Relaxed structures from a DFT study of the aqueous cleavage of the Hf-O bond of Hf(OH)3-OHf(OH)3 (a cluster model of HfO2) by oxalic acid; 3 further explicit waters

They can include metastable forms and fragments. Learned potentials proposed many of the starting structures.

The reactants' complex (2 C, 14 H, 2 Hf and 14 O atoms, singlet), relaxed in B3LYP-D4 in a continuum of water:
32
pbc="F F F"
O 0.827 2.826 -1.436
Hf 0.129 1.084 -2.256
O -1.848 1.266 -2.321
O 0.785 1.411 -4.09
O 0.332 0.328 -0.293
Hf -0.715 0.932 1.504
O -2.29 1.537 0.463
O 1.04 -0.183 2.437
O -1.593 -1.066 1.682
O 0.519 -3.01 -0.985
C 0.949 -2.792 0.175
O 1.708 -1.831 0.501
C 0.494 -3.735 1.303
O 1.041 -4.851 1.392
O -0.417 -3.285 2.068
O 0.522 2.721 1.112
O 0.632 -1.032 -2.666
O -1.173 1.612 3.285
H 0.996 3.629 -1.949
H -2.376 1.631 -3.046
H 1.485 1.183 -4.713
H -2.33 1.458 -0.513
H 1.395 -0.933 1.879
H -1.081 -1.954 1.825
H 0.937 -0.514 3.343
H -2.392 -1.262 1.169
H 0.685 2.896 0.118
H 0.278 3.56 1.534
H 0.918 -1.34 -3.538
H 0.628 -1.817 -2.018
H -1.05 1.945 4.18
H 0.967 -0.416 -0.148

The products' complex (2 C, 14 H, 2 Hf and 14 O atoms, singlet), relaxed in B3LYP-D4 in a continuum of water:
32
pbc="F F F"
O 3.509 -0.327 -2.168
Hf 1.56 0.171 -2.113
O 1.426 1.14 -3.807
O 0.922 1.69 -0.898
O 1.671 -1.042 -0.207
Hf -2.406 -0.421 0.845
O -2.907 -2.069 1.831
O -4.22 0.163 0.301
O -1.603 1.207 -0.459
O 1.154 0.64 2.933
C 0.021 0.45 2.497
O -0.304 -0.326 1.522
C -1.206 1.183 3.128
O -1.065 1.932 4.086
O -2.319 0.907 2.533
O 3.425 -0.313 1.666
O 0.1 -1.224 -2.511
O -1.707 -1.684 -0.79
H 4.058 -0.067 -2.921
H 1.366 1.582 -4.658
H 1.321 1.77 -0.018
H -2.396 -2.834 2.126
H -4.613 1.018 0.085
H -2.119 1.566 -1.196
H 0.897 -0.885 0.39
H -0.626 1.424 -0.622
H 3.968 0.456 1.432
H 2.662 0.055 2.174
H -0.299 -1.216 -3.394
H 2.45 -0.821 0.377
H -0.974 -1.48 -1.491
H -1.746 -2.646 -0.673

An intermediate (2 C, 14 H, 2 Hf and 14 O atoms, singlet), relaxed in B3LYP-D4 in a continuum of water:
32
pbc="F F F"
O -1.93 1.716 1.466
Hf 0.346 1.648 1.646
O 2.329 1.617 1.189
O 0.329 2.606 3.378
O 0.158 -0.279 1.775
Hf -0.844 -1.688 0.732
O -2.629 -0.788 1.205
O -0.913 -3.322 1.881
O 1.219 -2.284 -0.039
O -1.595 -2.765 -1.035
C -1.557 -2.228 -2.206
O -1.932 -2.746 -3.254
C -0.957 -0.784 -2.194
O -0.763 -0.166 -3.247
O -0.694 -0.355 -1.021
O 2.658 -0.161 -0.784
O 0.098 2.75 -0.257
O 1.225 1.678 -2.339
H -2.331 0.786 1.383
H 2.874 2.41 1.077
H 0.197 2.271 4.276
H -3.467 -1.008 0.774
H -0.735 -4.263 1.764
H -0.807 2.994 -0.51
H 1.266 -2.966 -0.727
H 1.806 1.006 -1.911
H 3.596 -0.334 -0.957
H -2.43 2.194 2.145
H 0.544 2.357 -1.09
H 2.632 0.485 -0.021
H 1.795 -1.523 -0.346
H 0.512 1.141 -2.753

An intermediate (2 C, 14 H, 2 Hf and 14 O atoms, singlet), relaxed in B3LYP-D4 in a continuum of water:
32
pbc="F F F"
O 0.226 0.442 2.994
Hf 1.574 0.48 1.51
O 1.219 2.404 0.857
O 3.212 0.749 2.611
O 0.201 -0.42 0.129
Hf -0.639 0.213 -1.775
O -1.445 0.622 -3.503
O 1.296 0.023 -2.409
O -0.305 2.282 -1.165
O -2.036 -2.185 0.495
C -2.821 -1.351 1.047
O -3.239 -1.41 2.216
C -3.301 -0.13 0.187
O -4.414 0.352 0.412
O -2.494 0.311 -0.71
O 2.064 -1.766 1.797
O 2.854 0.244 -0.353
O -1.156 -1.947 -1.914
H -0.717 0.258 2.883
H 0.937 3.082 1.487
H 4.032 0.295 2.84
H -1.874 0.755 -4.352
H 1.581 0.31 -3.288
H 0.301 2.406 -0.33
H -0.366 -1.104 0.535
H -1.072 2.869 -1.069
H 2.456 -2.038 2.643
H 1.372 -2.418 1.595
H 3.576 0.879 -0.484
H 2.342 0.177 -1.227
H -1.606 -2.178 -1.031
H -1.757 -2.206 -2.631

An intermediate (2 C, 14 H, 2 Hf and 14 O atoms, singlet), relaxed in B3LYP-D4 in a continuum of water:
32
pbc="F F F"
O -0.034 0.362 3.229
Hf 1.201 1.093 1.795
O 0.191 2.71 1.188
O 2.728 1.572 2.949
O 0.448 -0.453 0.551
Hf -0.374 -0.318 -1.489
O -1.425 -0.099 -3.171
O 1.522 0.353 -2.082
O -0.382 1.988 -1.314
O 0.61 -2.107 -2.293
C 0.176 -3.293 -2.044
O 0.652 -4.342 -2.472
C -1.067 -3.294 -1.105
O -1.591 -4.346 -0.746
O -1.445 -2.109 -0.78
O -2.421 -0.366 2.188
O 2.653 1.057 0.097
O -2.238 0.359 -0.349
H 0.148 0.317 4.177
H 0.463 3.627 1.342
H 3.644 1.3 3.083
H -2.321 0.209 -3.358
H 2.059 -0.338 -2.496
H 0.316 2.359 -1.878
H -0.049 -1.112 1.062
H -0.214 2.361 -0.4
H -2.504 -1.328 2.264
H -1.561 -0.14 2.635
H 2.275 0.814 -0.832
H 3.282 1.787 -0.005
H -2.314 0.067 0.612
H -2.427 1.31 -0.361

A reactant or product on its own (2 C, 4 H, 1 Hf and 7 O atoms, singlet), relaxed in B3LYP-D4 in a continuum of water:
14
pbc="F F F"
O -3.144 -1.69 -1.178
C -2.157 -1.055 -0.862
O -1.663 -0.128 -1.65
C -1.475 -1.363 0.517
O -2.075 -2.084 1.294
O -0.31 -0.853 0.733
Hf 1.225 0.485 0.557
O 2.956 -0.384 0.245
O 1.283 1.788 2.026
O 0.501 1.309 -1.105
H -0.85 0.387 -1.352
H 3.357 -0.708 -0.574
H 2.032 2.042 2.584
H 0.319 2.253 -1.234
